Relaxed point defects in Mg2Sc3Al13Hf2 (P4/mmm)

Each is one defect in a periodic cell, named by the atoms that it adds and removes. Nearby atoms may have rearranged, and its site needn't be the most stable one. Unless it was free, the lattice is the bulk crystal's, which may come from another functional.

One interstitial H atom (Al26HHf4Mg4Sc6), relaxed in r2SCAN with the lattice free:
41
Lattice="-4.1147 -4.1147 0 -8.2293 0 0 20.5734 0 -20.674" pbc="T T T"
H 8.233 -4.114 -20.67
Mg 10.335 -4.114 -20.67
Mg 14.36 -4.114 -20.67
Mg 12.347 -2.102 -20.67
Mg 16.462 -2.012 -20.67
Sc 8.233 -4.114 -18.412
Sc 12.347 -4.114 -18.369
Al 10.29 -2.057 -18.449
Al 14.405 -2.057 -18.449
Al 6.181 -4.114 -16.416
Al 10.285 -4.114 -16.416
Al 8.233 -2.062 -16.416
Al 12.347 -2.052 -16.416
Hf 4.118 -4.114 -14.387
Hf 8.233 -4.114 -14.386
Al 6.175 -2.057 -14.378
Al 10.29 -2.057 -14.378
Al 2.06 -4.114 -12.358
Al 6.175 -4.114 -12.358
Al 4.118 -2.057 -12.358
Al 8.233 -2.057 -12.358
Sc 0.003 -4.114 -10.332
Sc 4.118 -4.114 -10.333
Al 2.061 -2.057 -10.332
Al 6.175 -2.057 -10.332
Al -2.054 -4.114 -8.307
Al 2.061 -4.114 -8.307
Al 0.003 -2.057 -8.307
Al 4.118 -2.057 -8.307
Hf -4.111 -4.114 -6.279
Hf 0.003 -4.114 -6.278
Al -2.054 -2.057 -6.287
Al 2.061 -2.057 -6.287
Al -6.163 -4.114 -4.249
Al -2.059 -4.114 -4.249
Al -4.111 -2.062 -4.249
Al 0.003 -2.052 -4.249
Sc -8.226 -4.114 -2.296
Sc -4.111 -4.114 -2.253
Al -6.169 -2.057 -2.216
Al -2.054 -2.057 -2.216
